Relaxed surfaces of MoAl8Ag55 (P4/mmm)

Miller indices refer to the conventional cell with roughly a = 11.5 Å, c = 8.0 Å. A slab's termination, or an adsorbate's site, needn't be the most stable one. Unless it was free, the lattice is the bulk crystal's, which may come from another functional.

A (201) slab with NH3 added as an adsorbate (Ag110Al16H3Mo2N), relaxed in r2SCAN with the first 64 atoms held:
132
Lattice="11.6502 0 0 0 19.7995 0 0 0 21.8478" pbc="T T F"
Ag 0 1.211 6.075
Ag 2.873 1.301 6.119
Ag 5.825 1.318 6.136
Ag 8.777 1.301 6.119
Ag 1.441 3.815 6.142
Ag 4.364 3.806 6.141
Ag 7.286 3.806 6.141
Ag 10.21 3.815 6.142
Ag 5.825 6.306 6.138
Ag 4.361 8.792 6.148
Ag 7.289 8.792 6.148
Ag 0 11.333 6.059
Ag 2.883 11.293 6.114
Ag 8.767 11.293 6.114
Ag 4.328 13.74 6.099
Ag 7.322 13.74 6.099
Ag 0 16.095 6.085
Ag 2.783 16.146 6.117
Ag 8.867 16.146 6.117
Ag 4.312 18.628 6.124
Ag 7.338 18.628 6.124
Ag 0 6.337 6.169
Ag 2.904 6.321 6.154
Ag 8.746 6.321 6.154
Ag 1.448 8.841 6.188
Ag 10.202 8.841 6.188
Ag 5.825 11.267 6.161
Ag 5.825 16.199 6.155
Al 1.446 18.662 6.154
Al 10.204 18.662 6.154
Al 1.46 13.694 6.252
Al 10.19 13.694 6.252
Al 1.426 10.59 8.444
Al 10.224 10.59 8.444
Ag 0 17.819 8.39
Ag 2.833 17.848 8.43
Ag 8.817 17.848 8.43
Ag 1.458 0.533 8.48
Ag 10.192 0.533 8.48
Ag 4.364 0.56 8.495
Ag 7.286 0.56 8.495
Ag 0 3.045 8.494
Ag 2.893 3.045 8.494
Ag 5.825 3.045 8.494
Ag 8.757 3.045 8.494
Ag 4.364 5.53 8.493
Ag 7.286 5.53 8.493
Ag 1.458 5.556 8.508
Ag 10.192 5.556 8.508
Ag 5.825 7.993 8.492
Ag 4.336 10.451 8.505
Ag 7.314 10.451 8.505
Mo 0 12.944 8.494
Ag 2.934 12.944 8.494
Ag 5.825 12.944 8.494
Ag 8.716 12.944 8.494
Al 1.426 15.299 8.544
Al 10.224 15.299 8.544
Ag 4.336 15.438 8.483
Ag 7.314 15.438 8.483
Ag 5.825 17.896 8.496
Ag 2.833 8.041 8.558
Ag 8.817 8.041 8.558
Ag 0 8.07 8.598
Al 1.405 12.195 10.732
Al 10.238 12.201 10.735
Ag 1.461 2.277 10.839
Ag 4.37 2.296 10.845
Ag 7.277 2.295 10.845
Ag 10.186 2.279 10.839
Ag 11.648 4.718 10.77
Al 1.462 7.15 10.818
Al 10.194 7.164 10.812
Ag 4.329 7.258 10.829
Ag 7.322 7.264 10.834
Ag 2.797 9.731 10.795
Ag 8.883 9.742 10.802
Ag 2.9 14.616 10.84
Ag 5.822 14.641 10.831
Ag 8.741 14.62 10.841
Ag 1.457 17.101 10.799
Ag 4.369 17.121 10.834
Ag 7.276 17.123 10.834
Ag 10.189 17.101 10.8
Ag 2.922 19.606 10.843
Ag 8.725 19.606 10.844
Ag 11.649 19.604 10.841
Ag 2.891 4.778 10.856
Ag 5.824 4.784 10.86
Ag 8.756 4.78 10.859
Ag 5.828 9.703 10.856
Ag 4.341 12.166 10.855
Ag 7.31 12.164 10.863
Ag 11.648 14.601 10.878
Ag 5.823 19.603 10.857
Ag 0.033 9.501 11.016
Mo 11.638 6.637 12.901
Al 10.267 4.197 13.15
Ag 2.787 11.312 13.111
Ag 11.634 11.319 13.108
Ag 5.818 1.541 13.205
Ag 2.848 1.623 13.215
Ag 8.797 1.625 13.217
Ag 4.326 4.04 13.209
Ag 7.296 4.029 13.211
Al 1.372 4.217 13.151
Ag 2.852 6.515 13.222
Ag 5.812 6.501 13.182
Ag 8.767 6.479 13.232
Ag 7.33 8.944 13.204
Ag 4.299 8.951 13.197
Ag 8.827 11.321 13.15
Ag 5.812 11.392 13.208
Ag 1.454 13.819 13.2
Ag 4.347 13.846 13.218
Ag 7.286 13.847 13.221
Ag 10.181 13.822 13.195
Ag 2.904 16.348 13.18
Ag 5.821 16.351 13.199
Ag 8.736 16.35 13.18
Ag 11.646 16.352 13.163
Ag 1.44 18.875 13.18
Ag 4.347 18.862 13.206
Ag 7.297 18.866 13.206
Ag 10.203 18.877 13.181
Ag 11.649 1.752 13.254
Al 10.184 8.826 13.281
Al 1.396 8.811 13.638
N 1.481 9.089 15.692
H 2.422 9.334 15.99
H 0.864 9.847 15.973
H 1.198 8.248 16.189
